Relaxed point defects in GaIn4As5 (I-4)

Each is one defect in a periodic cell, named by the atoms that it adds and removes. Nearby atoms may have rearranged, and its site needn't be the most stable one. Unless it was free, the lattice is the bulk crystal's, which may come from another functional.

In in place of one As atom (As24Ga5In21, charge -2), relaxed in r2SCAN+rVV10:
50
Lattice="0 9.469 0 -9.469 0 0 -4.7345 4.7345 14.9929" pbc="T T T"
In -7.54 3.767 0.006
In -1.857 5.661 0
In -7.659 8.615 1.327
As -1.902 0.91 1.372
As -9.448 4.692 1.539
As -5.628 2.98 1.637
As -3.748 6.531 1.581
In -6.651 0.956 3.019
In -0.952 2.753 2.98
Ga -4.695 4.777 2.997
In -8.469 6.678 3
In -2.789 8.522 3.004
As -2.901 3.839 4.409
As -6.524 5.595 4.44
As -4.693 9.502 4.538
As -8.572 1.837 4.635
As -10.36 7.644 4.616
In -3.744 1.937 6.019
In -7.527 3.784 6.03
In -1.948 5.705 6.002
In -5.672 7.544 5.97
Ga -9.477 9.476 5.988
As -7.652 8.583 7.381
As -11.263 10.357 7.434
As -9.479 4.747 7.498
As -5.608 2.923 7.606
As -3.855 6.542 7.607
Ga -4.728 4.735 9.009
In -8.502 6.669 8.967
In -12.271 8.507 9.01
In -6.666 10.424 8.98
In -10.425 12.284 8.995
As -12.389 3.845 10.413
As -6.539 5.644 10.38
As -4.731 9.508 10.477
As -10.353 7.61 10.571
As -8.593 11.254 10.561
In -7.556 3.781 11.931
In -11.406 5.673 12.039
In -5.691 7.58 11.957
Ga -9.465 9.423 11.959
In -13.228 11.403 12.029
As -7.663 8.572 13.394
As -11.235 10.31 13.366
As -9.438 4.709 13.464
As -13.364 6.575 13.545
As -5.682 12.394 13.522
Ga -4.821 4.758 14.95
In -8.597 6.68 14.991
In -10.376 12.214 14.986

In in place of one As atom (As24Ga5In21, charge -1, atomic moments summing to 0.6 μB), loosely relaxed in r2SCAN+rVV10:
50
Lattice="0 9.469 0 -9.469 0 0 -4.7345 4.7345 14.9929" pbc="T T T"
In -5.572 7.444 0.086
As -1.95 0.92 1.381
In -7.695 8.654 1.358
As -9.486 4.63 1.501
As -5.616 3.042 1.592
As -3.699 6.514 1.638
In -8.455 6.562 2.927
In -6.537 1.03 2.978
In -0.964 2.729 2.998
Ga -4.671 4.765 3.035
In -2.76 8.526 3.038
As -2.885 3.827 4.434
As -6.51 5.603 4.437
As -4.683 9.494 4.543
As -8.533 1.799 4.583
As -10.287 7.634 4.575
In -3.741 1.936 6.04
In -7.527 3.773 6.002
In -1.924 5.716 5.994
In -5.684 7.552 5.988
Ga -9.436 9.461 5.976
As -7.645 8.584 7.412
As -11.24 10.335 7.408
As -9.464 4.745 7.489
As -5.62 2.924 7.596
As -3.845 6.547 7.594
Ga -4.746 4.742 8.995
In -8.517 6.673 8.989
In -12.268 8.51 9.005
In -6.665 10.438 9
In -10.425 12.279 8.969
As -12.395 3.842 10.378
As -6.559 5.633 10.392
As -4.72 9.515 10.483
As -10.373 7.626 10.601
As -8.606 11.27 10.566
In -5.701 7.583 11.938
In -7.585 3.782 11.965
In -11.434 5.659 12.019
Ga -9.489 9.466 11.981
In -13.243 11.433 12.015
As -7.674 8.579 13.37
As -11.274 10.356 13.403
As -9.501 4.7 13.507
As -13.386 6.553 13.535
As -5.684 12.402 13.543
Ga -4.883 4.787 14.979
In -8.607 6.699 14.961
In -12.3 8.484 14.963
In -6.603 10.387 14.967
